Relaxed point defects in GaVO4 (I-4)

Each is one defect in a periodic cell, named by the atoms that it adds and removes. Nearby atoms may have rearranged, and its site needn't be the most stable one. Unless it was free, the lattice is the bulk crystal's, which may come from another functional.

One O vacancy (Ga8O31V8), loosely relaxed in r2SCAN:
47
Lattice="-10.758 0 0 0 -10.758 0 -5.379 -5.379 8.0327" pbc="T T T"
Ga -5.409 -5.384 0.029
Ga -10.919 -10.363 0.299
O -11.228 -6.926 0.884
O -4.677 -9.347 0.999
O -5.947 -6.811 1.047
O -10.238 -3.984 1.016
O -4.836 -3.977 1.042
O -5.919 -1.359 1.019
O -11.242 -1.302 1.072
V -10.873 -8.219 1.912
V -5.29 -8.086 1.988
V -5.373 -2.657 1.996
V -10.744 -2.644 1.984
O -9.298 -8.182 2.517
O -4.016 -7.445 2.94
O -6.507 -8.747 2.995
O -12.047 -3.196 2.955
O -6.658 -3.21 2.979
O -9.445 -2.143 2.986
O -4.071 -2.1 2.958
O -12.036 -8.452 3.116
Ga -8.033 -8.267 3.881
Ga -13.429 -13.403 4.001
Ga -8.071 -2.728 4.033
Ga -13.505 -7.956 4.146
O -7.705 -6.747 4.81
O -12.845 -12.006 5.031
O -8.631 -9.564 5.011
O -14.021 -9.464 5.029
O -8.635 -4.128 5.049
O -7.515 -12.132 5.131
O -14.001 -3.992 5.09
O -13.17 -6.655 5.36
V -8.096 -5.495 5.937
V -13.438 -10.739 6.011
V -8.094 -10.818 6.051
V -13.508 -5.189 6.211
O -9.383 -6.016 6.939
O -6.768 -5.059 6.896
O -14.74 -11.325 6.957
O -9.406 -11.344 7.014
O -12.174 -10.176 7.02
O -6.816 -10.24 7.034
O -12.063 -4.684 6.988
O -14.724 -5.385 7.377
Ga -10.705 -16.109 8.011
Ga -5.363 -10.758 8.004

One O vacancy (Ga8O31V8, charge +1, atomic moments summing to 0.8 μB), loosely relaxed in r2SCAN:
47
Lattice="-10.758 0 0 0 -10.758 0 -5.379 -5.379 8.0327" pbc="T T T"
Ga -5.221 -10.716 0.028
Ga -5.415 -5.38 0.021
O -4.585 -9.33 1.034
O -11.373 -6.825 0.956
O -5.868 -1.36 1.001
O -5.893 -6.811 1.067
O -10.297 -4.005 1.074
O -4.828 -3.981 1.053
O -0.725 -1.409 1.053
V -5.212 -8.062 2.019
V -10.843 -2.717 2.047
V -5.39 -2.673 1.997
V -10.858 -8.002 2.084
O -9.209 -8.029 2.48
O -6.738 -3.219 2.907
O -6.412 -8.731 3.043
O -3.948 -7.401 2.974
O -12.109 -3.26 3.041
O -9.543 -2.121 2.97
O -4.134 -2.134 3.033
O -11.94 -8.432 3.327
Ga -7.992 -8.258 3.821
Ga -8.102 -2.667 3.979
Ga -2.736 -13.397 4.085
Ga -13.479 -7.965 4.199
O -7.763 -6.682 4.711
O -8.635 -9.514 4.974
O -8.721 -4.078 4.984
O -7.531 -12.089 5.077
O -12.886 -11.994 5.078
O -14.081 -9.432 5.102
O -13.992 -4.033 5.175
O -13.077 -6.641 5.391
V -8.136 -5.441 5.808
V -8.114 -10.774 6.009
V -13.485 -10.724 6.061
V -13.375 -5.205 6.242
O -6.667 -4.975 6.647
O -9.279 -5.98 6.946
O -14.792 -11.318 6.993
O -9.434 -11.305 6.953
O -6.848 -10.173 7.001
O -11.944 -4.674 6.98
O -12.226 -10.161 7.075
O -14.54 -5.528 7.515
Ga -5.517 -5.791 7.734
Ga -5.442 -10.761 8.005

One O vacancy (Ga8O31V8, charge +2), loosely relaxed in r2SCAN:
47
Lattice="-10.758 0 0 0 -10.758 0 -5.379 -5.379 8.0327" pbc="T T T"
Ga -5.31 -0.286 0.129
Ga -5.291 -5.404 0.182
O -5.705 -7.082 0.779
O -0.631 -6.504 0.805
O -5.776 -1.768 1.059
O -11.014 -1.073 1.106
O -10.147 -3.746 1.196
O -4.951 -9.692 1.299
V -11 -7.957 1.518
O -5.041 -4.369 1.661
V -5.434 -8.22 2.013
V -10.761 -2.473 2.166
V -5.494 -2.867 2.338
O -12.253 -8.51 2.438
O -9.619 -7.842 2.423
O -12.231 -2.967 2.847
O -6.883 -8.458 2.909
O -4.21 -7.657 3.085
O -6.933 -3.097 3.244
O -9.684 -12.777 3.388
O -4.261 -2.277 3.372
Ga -8.309 -7.837 3.818
Ga -2.697 -8.223 3.894
Ga -13.483 -2.811 4.187
Ga -8.148 -13.099 4.35
O -8.247 -6.14 4.47
O -13.625 -9.747 4.837
O -12.546 -6.905 4.778
O -13.788 -4.412 5.041
O -7.551 -11.557 5.131
O -8.733 -8.998 5.154
O -12.869 -12.372 5.427
O -8.575 -14.356 5.643
V -13.232 -5.78 5.879
V -8.178 -5.225 5.92
V -13.279 -10.858 6.099
V -8 -10.226 6.108
O -14.572 -6.628 6.637
O -6.535 -5.244 6.553
O -6.585 -9.575 6.915
O -12.087 -5.288 7.027
O -14.685 -11.09 7.075
O -12.006 -10.271 7.069
O -9.209 -5.9 7.083
O -9.099 -10.781 7.267
Ga -5.386 -6.302 7.385
Ga -16.057 -10.329 7.961
